Relaxed crystal structures

Li3SrReN3 (R-3), relaxed in r2SCAN:
{"group": "R-3", "cell": {"a": 5.858, "c": 19.609}, "sites": [["Li", "18f", 0.0247, 0.3949, 0.3682], ["Sr", "6c", 0, 0, 0.1627], ["Re", "6c", 0, 0, 0.4388], ["N", "18f", 0.004, 0.305, 0.5935]]}

Li4SrN2 (R-3m), relaxed in r2SCAN:
{"group": "R-3m", "cell": {"a": 3.614, "c": 20.386}, "sites": [["Sr", "3a", 0, 0, 0], ["N", "6c", 0, 0, 0.2419], ["Li", "6c", 0, 0, 0.1403], ["Li", "6c", 0, 0, 0.4314]]}

Li4SrN2 (P42/mnm), relaxed in r2SCAN:
{"group": "P4_2/mnm", "cell": {"a": 6.704, "c": 3.542}, "sites": [["Sr", "2b", 0, 0, 0.5], ["N", "4f", 0.2207, 0.2207, 0], ["Li", "8i", 0.9022, 0.3274, 0]]}

Li11Sr2N5 (Cmmm), relaxed in r2SCAN:
{"group": "Cmmm", "cell": {"a": 3.811, "b": 33.086, "c": 3.766}, "sites": [["Sr", "4i", 0, 0.1486, 0], ["N", "2a", 0, 0, 0], ["N", "4j", 0, 0.0931, 0.5], ["N", "4i", 0, 0.296, 0], ["Li", "2b", 0.5, 0, 0], ["Li", "4i", 0, 0.0638, 0], ["Li", "4j", 0, 0.0316, 0.5], ["Li", "4j", 0, 0.4099, 0.5], ["Li", "4j", 0, 0.2929, 0.5], ["Li", "4i", 0, 0.2329, 0]]}

Li5SrBeN3 (C2/m), relaxed in r2SCAN:
{"group": "C2/m", "cell": {"a": 6.038, "b": 9.849, "c": 7.427, "beta": 103.14}, "sites": [["Sr", "4g", 0, 0.1759, 0], ["Be", "4i", 0.8967, 0, 0.2685], ["N", "4i", 0.1775, 0, 0.2545], ["N", "8j", 0.7733, 0.1534, 0.2902], ["Li", "8j", 0.9326, 0.3732, 0.2613], ["Li", "4i", 0.7189, 0, 0.4702], ["Li", "8j", 0.1182, 0.1847, 0.3927]]}

Li5SrMgN3 (R3m), relaxed in r2SCAN:
{"group": "R3m", "cell": {"a": 3.581, "c": 29.206}, "sites": [["Sr", "3a", 0, 0, 0], ["Mg", "3a", 0, 0, 0.2528], ["N", "3a", 0, 0, 0.4019], ["N", "3a", 0, 0, 0.1766], ["N", "3a", 0, 0, 0.61], ["Li", "3a", 0, 0, 0.7367], ["Li", "3a", 0, 0, 0.0998], ["Li", "3a", 0, 0, 0.4686], ["Li", "3a", 0, 0, 0.8412], ["Li", "3a", 0, 0, 0.5406]]}

Li11Sr2N5 (Cmmm), relaxed in r2SCAN:
{"group": "Cmmm", "cell": {"a": 3.721, "b": 33.048, "c": 3.874}, "sites": [["Sr", "4j", 0, 0.054, 0.5], ["N", "2a", 0, 0, 0], ["N", "4j", 0, 0.3902, 0.5], ["N", "4j", 0, 0.2029, 0.5], ["Li", "2b", 0.5, 0, 0], ["Li", "4j", 0, 0.1388, 0.5], ["Li", "4j", 0, 0.3283, 0.5], ["Li", "4j", 0, 0.265, 0.5], ["Li", "4i", 0, 0.3871, 0], ["Li", "4i", 0, 0.2028, 0]]}

Li11Sr2N5 (Cmmm), relaxed in r2SCAN:
{"group": "Cmmm", "cell": {"a": 3.64, "b": 34.115, "c": 3.866}, "sites": [["Sr", "4i", 0, 0.1479, 0], ["N", "2a", 0, 0, 0], ["N", "4i", 0, 0.4092, 0], ["N", "4i", 0, 0.2948, 0], ["Li", "2d", 0, 0, 0.5], ["Li", "4i", 0, 0.0639, 0], ["Li", "4i", 0, 0.4697, 0], ["Li", "4i", 0, 0.2316, 0], ["Li", "4j", 0, 0.4133, 0.5], ["Li", "4j", 0, 0.2907, 0.5]]}
